Relaxed structures from a DFT study of interstitial S at the 30° Shockley partial in Si (Fd-3m)

They can include metastable forms and reference structures, such as a clean host or a free molecule. Learned potentials proposed many of the starting structures, and made any amorphous part.

The defect in the perfect supercell (SSi576, charge +2), relaxed in r2SCAN:
577
Lattice="20.0042 -18.8602 0 20.0042 18.8602 0 0 0 15.3993" pbc="T T T"
Si 20.007 -16.5 -0.001
Si 22.232 -15.711 0.001
Si 15.556 -13.365 -0.001
Si 22.222 -13.352 -0.001
Si 17.777 -12.576 0
Si 24.445 -12.547 0.025
Si 11.111 -10.22 -0.001
Si 17.761 -10.219 0.001
Si 13.332 -9.435 0
Si 19.976 -9.423 0.007
Si 13.332 -7.079 0
Si 19.983 -7.066 0.003
Si 26.596 -6.922 0.046
Si 8.891 -6.291 0
Si 15.552 -6.289 0.001
Si 22.2 -6.27 0.009
Si 28.871 -6.294 0.023
Si 8.893 -3.934 0
Si 15.557 -3.933 0
Si 22.213 -3.914 0.002
Si 35.572 -3.925 0.001
Si 11.117 -3.157 0
Si 31.115 -3.151 0.001
Si 4.448 -3.147 -0.001
Si 17.777 -3.143 0.001
Si 24.432 -3.122 0.007
Si 4.447 -0.79 0.001
Si 11.125 -0.803 0.001
Si 17.784 -0.786 0
Si 24.445 -0.768 0.001
Si 37.791 -0.784 -0.001
Si 0.006 0.003 -0.001
Si 13.345 -0.013 0
Si 20.004 0.004 0
Si 26.672 0.002 0
Si 33.341 -0.006 0
Si 6.675 2.345 0.008
Si 13.354 2.343 0.001
Si 20.01 2.36 0
Si 26.676 2.359 -0.001
Si 33.34 2.352 -0.001
Si 8.93 3.022 0.038
Si 15.573 3.136 -0.001
Si 22.231 3.148 0
Si 28.898 3.142 -0.001
Si 35.563 3.138 -0.001
Si 15.582 5.493 0.001
Si 22.235 5.504 0
Si 28.898 5.499 -0.001
Si 11.166 6.253 0.005
Si 17.8 6.286 0
Si 24.457 6.287 -0.001
Si 31.119 6.283 -0.001
Si 17.804 8.642 0.001
Si 24.457 8.644 -0.001
Si 13.47 9.438 0.039
Si 20.022 9.432 -0.001
Si 26.677 9.429 -0.001
Si 13.354 11.788 0.008
Si 20.011 11.789 0
Si 26.674 11.786 0
Si 22.233 12.574 -0.001
Si 22.23 14.931 0
Si 17.79 15.721 -0.001
Si 24.272 -10.194 0.052
Si 8.964 5.349 0.074
Si 11.288 8.629 0.073
Si 26.406 -9.25 0.222
Si 18.894 -15.719 1.925
Si 18.887 -13.363 1.925
Si 25.559 -13.365 1.932
Si 14.447 -12.579 1.924
Si 21.108 -12.571 1.929
Si 14.439 -10.222 1.925
Si 21.047 -10.216 1.95
Si 27.788 -10.218 1.895
Si 10.002 -9.433 1.924
Si 16.657 -9.431 1.928
Si 10.001 -7.077 1.925
Si 16.66 -7.075 1.926
Si 30.013 -7.068 1.931
Si 23.301 -7.047 1.943
Si 12.223 -6.294 1.925
Si 18.878 -6.282 1.929
Si 32.237 -6.285 1.926
Si 5.559 -3.931 1.925
Si 12.227 -3.939 1.926
Si 18.886 -3.926 1.926
Si 25.539 -3.87 1.947
Si 32.233 -3.928 1.925
Si 7.781 -3.149 1.924
Si 14.447 -3.15 1.925
Si 21.105 -3.134 1.929
Si 27.779 -3.139 1.929
Si 34.457 -3.143 1.924
Si 1.114 -0.785 1.925
Si 7.784 -0.792 1.927
Si 14.454 -0.794 1.926
Si 21.114 -0.778 1.926
Si 27.785 -0.781 1.924
Si 34.455 -0.787 1.924
Si 3.337 -0.002 1.925
Si 10.02 -0.046 1.94
Si 16.674 -0.003 1.925
Si 23.335 0.01 1.928
Si 30.009 -0.002 1.924
Si 36.678 -0.002 1.924
Si 3.334 2.356 1.925
Si 16.681 2.353 1.925
Si 23.342 2.366 1.925
Si 30.009 2.356 1.924
Si 36.675 2.354 1.924
Si 5.558 3.137 1.926
Si 12.248 3.121 1.931
Si 18.901 3.145 1.925
Si 25.566 3.144 1.924
Si 32.231 3.14 1.924
Si 12.261 5.478 1.939
Si 18.907 5.501 1.926
Si 25.567 5.501 1.924
Si 32.229 5.497 1.924
Si 7.775 6.273 1.898
Si 14.48 6.276 1.931
Si 21.126 6.29 1.925
Si 27.788 6.285 1.924
Si 21.128 8.646 1.925
Si 27.786 8.642 1.924
Si 10.016 9.44 1.897
Si 16.723 9.432 1.941
Si 23.348 9.431 1.924
Si 16.681 11.789 1.927
Si 23.343 11.788 1.925
Si 18.902 12.577 1.924
Si 25.564 12.572 1.925
Si 18.898 14.933 1.925
Si 21.121 15.718 1.925
Si 23.243 -9.405 1.992
Si 25.508 -6.213 1.988
Si 10.041 2.298 1.965
Si 14.52 8.631 1.966
Si 20.004 -16.505 3.85
Si 22.227 -15.718 3.85
Si 15.556 -13.365 3.85
Si 11.11 -10.22 3.849
Si 13.33 -9.436 3.849
Si 26.671 -9.429 3.836
Si 13.332 -7.081 3.849
Si 8.891 -6.291 3.85
Si 15.55 -6.29 3.85
Si 15.557 -3.934 3.85
Si 28.896 -3.925 3.85
Si 35.567 -3.929 3.849
Si 4.449 -3.144 3.85
Si 17.776 -3.142 3.85
Si 31.12 -3.143 3.85
Si 4.448 -0.787 3.85
Si 17.784 -0.786 3.849
Si 31.12 -0.786 3.849
Si 37.788 -0.787 3.85
Si 0.003 -0.001 3.85
Si 6.671 -0.004 3.85
Si 20.004 0.005 3.85
Si 33.344 -0.002 3.849
Si 20.012 2.361 3.849
Si 26.677 2.36 3.849
Si 33.342 2.355 3.849
Si 8.896 3.136 3.847
Si 28.899 3.142 3.849
Si 35.565 3.139 3.85
Si 22.232 3.15 3.849
Si 8.9 5.5 3.833
Si 22.236 5.505 3.849
Si 28.898 5.499 3.849
Si 11.124 6.282 3.841
Si 24.458 6.287 3.849
Si 31.12 6.283 3.849
Si 11.119 8.639 3.832
Si 24.459 8.644 3.849
Si 13.347 9.43 3.847
Si 26.678 9.429 3.849
Si 13.344 11.786 3.85
Si 26.674 11.786 3.85
Si 15.567 12.574 3.849
Si 22.233 12.575 3.85
Si 22.231 14.932 3.85
Si 17.786 15.717 3.849
Si 22.222 -13.361 3.85
Si 17.777 -12.576 3.851
Si 24.443 -12.572 3.852
Si 17.752 -10.22 3.86
Si 24.441 -10.215 3.854
Si 19.963 -9.423 3.873
Si 19.983 -7.067 3.857
Si 26.669 -7.066 3.853
Si 22.199 -6.268 3.866
Si 28.892 -6.282 3.852
Si 8.892 -3.934 3.85
Si 22.213 -3.912 3.857
Si 11.119 -3.165 3.856
Si 24.43 -3.112 3.871
Si 11.128 -0.813 3.863
Si 24.444 -0.761 3.858
Si 13.345 -0.013 3.852
Si 26.673 0.004 3.851
Si 13.356 2.344 3.856
Si 6.673 2.353 3.85
Si 15.575 3.135 3.853
Si 15.582 5.491 3.856
Si 17.8 6.286 3.852
Si 17.816 8.642 3.863
Si 20.03 9.434 3.856
Si 20.012 11.79 3.85
Si 18.893 -15.719 5.774
Si 18.889 -13.362 5.774
Si 25.564 -13.362 5.771
Si 14.446 -12.579 5.775
Si 21.11 -12.573 5.774
Si 14.431 -10.223 5.777
Si 21.105 -10.217 5.776
Si 27.788 -10.218 5.763
Si 16.646 -9.431 5.779
Si 23.329 -9.423 5.776
Si 10 -7.077 5.775
Si 16.656 -7.074 5.776
Si 23.328 -7.066 5.775
Si 30.011 -7.073 5.77
Si 12.224 -6.3 5.776
Si 18.873 -6.279 5.777
Si 25.551 -6.281 5.776
Si 32.233 -6.286 5.773
Si 5.559 -3.929 5.775
Si 12.23 -3.948 5.777
Si 18.883 -3.924 5.776
Si 25.558 -3.921 5.775
Si 32.233 -3.929 5.774
Si 14.448 -3.152 5.775
Si 7.782 -3.147 5.774
Si 21.101 -3.129 5.777
Si 27.782 -3.14 5.773
Si 34.456 -3.144 5.774
Si 1.114 -0.787 5.774
Si 7.784 -0.79 5.774
Si 14.457 -0.796 5.774
Si 21.113 -0.774 5.776
Si 27.786 -0.783 5.774
Si 34.455 -0.787 5.774
Si 3.337 -0.002 5.774
Si 10.007 -0.009 5.772
Si 16.676 -0.005 5.775
Si 23.332 0.019 5.778
Si 30.009 -0.001 5.774
Si 36.678 -0.002 5.774
Si 3.336 2.356 5.774
Si 10.012 2.352 5.771
Si 16.686 2.351 5.774
Si 23.34 2.372 5.776
Si 30.009 2.356 5.774
Si 36.675 2.355 5.774
Si 5.558 3.141 5.773
Si 12.234 3.136 5.771
Si 18.904 3.143 5.774
Si 25.566 3.145 5.775
Si 32.232 3.14 5.775
Si 12.238 5.494 5.767
Si 18.91 5.499 5.774
Si 25.567 5.502 5.775
Si 32.229 5.496 5.775
Si 7.782 6.284 5.759
Si 14.46 6.283 5.771
Si 21.129 6.29 5.774
Si 27.789 6.285 5.775
Si 14.459 8.64 5.771
Si 21.138 8.646 5.776
Si 27.786 8.642 5.774
Si 10.006 9.43 5.758
Si 16.683 9.431 5.772
Si 23.355 9.432 5.775
Si 30.006 9.427 5.774
Si 16.678 11.787 5.774
Si 23.343 11.789 5.775
Si 18.9 12.575 5.774
Si 25.565 12.574 5.774
Si 18.897 14.931 5.774
Si 21.119 15.717 5.774
Si 20.005 -16.505 7.699
Si 22.228 -15.718 7.698
Si 15.557 -13.364 7.7
Si 22.223 -13.361 7.696
Si 17.779 -12.576 7.699
Si 24.444 -12.572 7.691
Si 11.108 -10.221 7.701
Si 17.762 -10.22 7.696
Si 24.442 -10.216 7.698
Si 13.327 -9.438 7.702
Si 19.978 -9.425 7.688
Si 26.667 -9.426 7.689
Si 13.331 -7.082 7.702
Si 19.986 -7.068 7.696
Si 26.67 -7.065 7.698
Si 8.891 -6.289 7.7
Si 15.55 -6.289 7.701
Si 22.203 -6.271 7.688
Si 28.893 -6.282 7.691
Si 8.892 -3.932 7.699
Si 15.556 -3.933 7.7
Si 22.216 -3.916 7.696
Si 28.897 -3.925 7.696
Si 35.567 -3.929 7.699
Si 11.117 -3.158 7.695
Si 4.449 -3.144 7.699
Si 17.775 -3.141 7.701
Si 24.436 -3.124 7.688
Si 31.121 -3.144 7.698
Si 4.448 -0.787 7.699
Si 11.124 -0.804 7.689
Si 17.784 -0.786 7.7
Si 24.447 -0.769 7.696
Si 31.121 -0.786 7.699
Si 37.788 -0.787 7.699
Si 0.003 -0.001 7.699
Si 6.671 -0.004 7.698
Si 13.344 -0.011 7.695
Si 20.003 0.006 7.701
Si 26.674 0.002 7.699
Si 33.344 -0.002 7.699
Si 13.353 2.345 7.689
Si 6.673 2.353 7.695
Si 20.012 2.361 7.7
Si 26.676 2.359 7.7
Si 33.343 2.355 7.7
Si 8.898 3.132 7.695
Si 15.573 3.137 7.694
Si 28.899 3.141 7.7
Si 35.565 3.14 7.7
Si 22.231 3.152 7.701
Si 8.905 5.493 7.678
Si 15.579 5.493 7.689
Si 22.236 5.507 7.7
Si 28.898 5.498 7.7
Si 11.126 6.28 7.691
Si 17.798 6.286 7.695
Si 24.458 6.288 7.7
Si 31.119 6.283 7.7
Si 11.128 8.636 7.678
Si 17.806 8.643 7.688
Si 24.46 8.645 7.701
Si 13.352 9.429 7.695
Si 20.023 9.433 7.694
Si 26.68 9.43 7.7
Si 13.344 11.786 7.695
Si 20.011 11.79 7.699
Si 26.674 11.787 7.7
Si 15.566 12.574 7.698
Si 22.233 12.575 7.699
Si 22.23 14.932 7.699
Si 17.786 15.717 7.699
Si 18.896 -15.719 9.625
Si 18.889 -13.362 9.624
Si 25.558 -13.365 9.611
Si 14.447 -12.579 9.625
Si 21.112 -12.572 9.62
Si 14.439 -10.223 9.624
Si 21.07 -10.216 9.613
Si 27.817 -10.238 9.596
Si 16.657 -9.432 9.621
Si 23.276 -9.407 9.583
Si 10.001 -7.076 9.624
Si 16.66 -7.075 9.624
Si 23.307 -7.051 9.613
Si 30.013 -7.066 9.611
Si 12.222 -6.294 9.624
Si 18.879 -6.282 9.621
Si 32.238 -6.286 9.62
Si 25.52 -6.24 9.585
Si 5.559 -3.93 9.624
Si 12.226 -3.938 9.622
Si 18.886 -3.926 9.623
Si 25.547 -3.89 9.614
Si 32.233 -3.929 9.623
Si 7.781 -3.147 9.625
Si 14.447 -3.149 9.624
Si 21.105 -3.134 9.621
Si 27.781 -3.142 9.62
Si 34.457 -3.144 9.624
Si 1.114 -0.785 9.624
Si 7.784 -0.788 9.623
Si 14.454 -0.793 9.621
Si 21.114 -0.778 9.624
Si 27.786 -0.783 9.624
Si 34.455 -0.787 9.624
Si 3.337 -0.001 9.624
Si 10.015 -0.032 9.613
Si 16.674 -0.002 9.623
Si 23.335 0.011 9.621
Si 30.009 -0.003 9.624
Si 36.678 -0.002 9.624
Si 10.032 2.317 9.595
Si 3.335 2.357 9.623
Si 16.681 2.354 9.621
Si 23.342 2.366 9.623
Si 30.009 2.355 9.625
Si 36.676 2.355 9.625
Si 5.56 3.137 9.62
Si 12.246 3.123 9.614
Si 18.9 3.145 9.623
Si 25.566 3.144 9.624
Si 32.231 3.139 9.624
Si 12.26 5.479 9.599
Si 18.905 5.501 9.621
Si 25.567 5.501 9.625
Si 32.229 5.496 9.625
Si 7.776 6.266 9.601
Si 14.477 6.277 9.614
Si 21.125 6.291 9.624
Si 27.788 6.285 9.624
Si 14.5 8.633 9.594
Si 21.128 8.647 9.622
Si 27.786 8.642 9.625
Si 10.023 9.441 9.602
Si 16.709 9.432 9.612
Si 23.349 9.432 9.623
Si 30.006 9.427 9.626
Si 16.678 11.788 9.622
Si 23.343 11.789 9.624
Si 18.9 12.576 9.624
Si 25.564 12.573 9.624
Si 18.897 14.933 9.624
Si 21.12 15.718 9.624
Si 26.52 -9.325 11.345
Si 8.965 5.412 11.446
Si 11.229 8.608 11.444
Si 22.234 -15.712 11.549
Si 15.556 -13.366 11.55
Si 22.224 -13.353 11.55
Si 17.778 -12.576 11.548
Si 24.45 -12.553 11.525
Si 11.112 -10.22 11.549
Si 17.759 -10.219 11.547
Si 24.332 -10.199 11.521
Si 13.332 -9.435 11.549
Si 19.974 -9.423 11.542
Si 13.332 -7.078 11.549
Si 19.983 -7.067 11.547
Si 26.619 -6.97 11.525
Si 8.891 -6.291 11.549
Si 15.552 -6.289 11.549
Si 22.201 -6.27 11.542
Si 28.877 -6.296 11.526
Si 8.893 -3.934 11.549
Si 15.557 -3.933 11.548
Si 22.213 -3.914 11.547
Si 28.889 -3.93 11.549
Si 35.568 -3.929 11.549
Si 11.117 -3.158 11.548
Si 31.117 -3.153 11.549
Si 4.449 -3.144 11.55
Si 17.777 -3.142 11.548
Si 24.432 -3.12 11.541
Si 4.449 -0.786 11.548
Si 11.125 -0.804 11.543
Si 17.784 -0.786 11.548
Si 24.445 -0.767 11.547
Si 37.79 -0.785 11.55
Si 0.006 0.002 11.549
Si 13.345 -0.012 11.547
Si 20.004 0.004 11.548
Si 26.673 0.002 11.548
Si 33.341 -0.006 11.549
Si 13.354 2.344 11.543
Si 6.678 2.356 11.543
Si 20.01 2.36 11.548
Si 26.676 2.359 11.549
Si 33.34 2.352 11.549
Si 8.923 3.067 11.522
Si 15.573 3.137 11.547
Si 22.231 3.148 11.548
Si 28.899 3.142 11.549
Si 35.564 3.138 11.549
Si 15.581 5.493 11.543
Si 22.235 5.504 11.548
Si 28.898 5.499 11.549
Si 11.169 6.251 11.534
Si 17.799 6.287 11.547
Si 24.457 6.287 11.549
Si 31.12 6.283 11.549
Si 17.806 8.643 11.543
Si 24.456 8.644 11.549
Si 13.425 9.429 11.521
Si 20.023 9.434 11.547
Si 26.676 9.429 11.549
Si 13.346 11.783 11.542
Si 20.012 11.79 11.548
Si 26.674 11.786 11.549
Si 22.233 12.576 11.549
Si 22.231 14.933 11.549
Si 17.788 15.719 11.55
Si 20.008 -16.5 11.551
Si 31.118 -0.792 11.55
Si 6.671 -0.005 11.551
Si 15.57 12.576 11.55
Si 7.91 5.928 13.449
Si 10.398 9.435 13.447
Si 18.892 -15.721 13.474
Si 18.886 -13.363 13.474
Si 25.561 -13.288 13.475
Si 14.447 -12.578 13.474
Si 21.109 -12.57 13.473
Si 14.439 -10.221 13.474
Si 21.066 -10.213 13.471
Si 27.065 -9.737 13.505
Si 10.003 -9.433 13.474
Si 16.657 -9.431 13.474
Si 23.273 -9.4 13.474
Si 10.001 -7.076 13.474
Si 16.659 -7.074 13.474
Si 29.948 -7.092 13.474
Si 23.297 -7.046 13.475
Si 12.224 -6.295 13.474
Si 18.878 -6.282 13.475
Si 32.222 -6.326 13.476
Si 25.509 -6.239 13.474
Si 32.215 -3.952 13.475
Si 5.559 -3.931 13.474
Si 12.228 -3.939 13.474
Si 18.885 -3.926 13.474
Si 25.541 -3.886 13.471
Si 34.448 -3.161 13.474
Si 7.782 -3.15 13.474
Si 14.448 -3.15 13.474
Si 21.105 -3.134 13.474
Si 27.777 -3.142 13.473
Si 1.123 -0.773 13.474
Si 7.785 -0.793 13.473
Si 14.454 -0.793 13.473
Si 21.113 -0.778 13.474
Si 27.784 -0.782 13.473
Si 34.446 -0.798 13.474
Si 3.352 0.014 13.475
Si 10.015 -0.028 13.47
Si 16.675 -0.003 13.473
Si 23.334 0.011 13.474
Si 30.008 -0.002 13.474
Si 36.673 -0.009 13.474
Si 10.028 2.323 13.471
Si 3.353 2.383 13.475
Si 16.681 2.353 13.473
Si 23.341 2.366 13.474
Si 30.009 2.356 13.474
Si 36.672 2.35 13.474
Si 12.246 3.121 13.472
Si 18.901 3.144 13.473
Si 25.565 3.144 13.474
Si 32.231 3.139 13.474
Si 5.593 3.17 13.476
Si 12.265 5.476 13.473
Si 18.906 5.5 13.473
Si 25.566 5.502 13.474
Si 32.229 5.497 13.474
Si 14.48 6.279 13.472
Si 21.126 6.289 13.473
Si 27.788 6.285 13.474
Si 14.494 8.636 13.471
Si 21.128 8.646 13.473
Si 27.786 8.642 13.474
Si 16.707 9.432 13.47
Si 23.348 9.431 13.474
Si 16.683 11.79 13.473
Si 23.343 11.788 13.474
Si 18.905 12.58 13.474
Si 25.564 12.572 13.474
Si 18.902 14.938 13.474
Si 21.127 15.725 13.474
S 8.754 7.969 13.98
Si 28.887 -3.929 15.397
Si 31.117 -0.79 15.398
Si 6.668 -0.013 15.397
Si 15.575 12.581 15.397
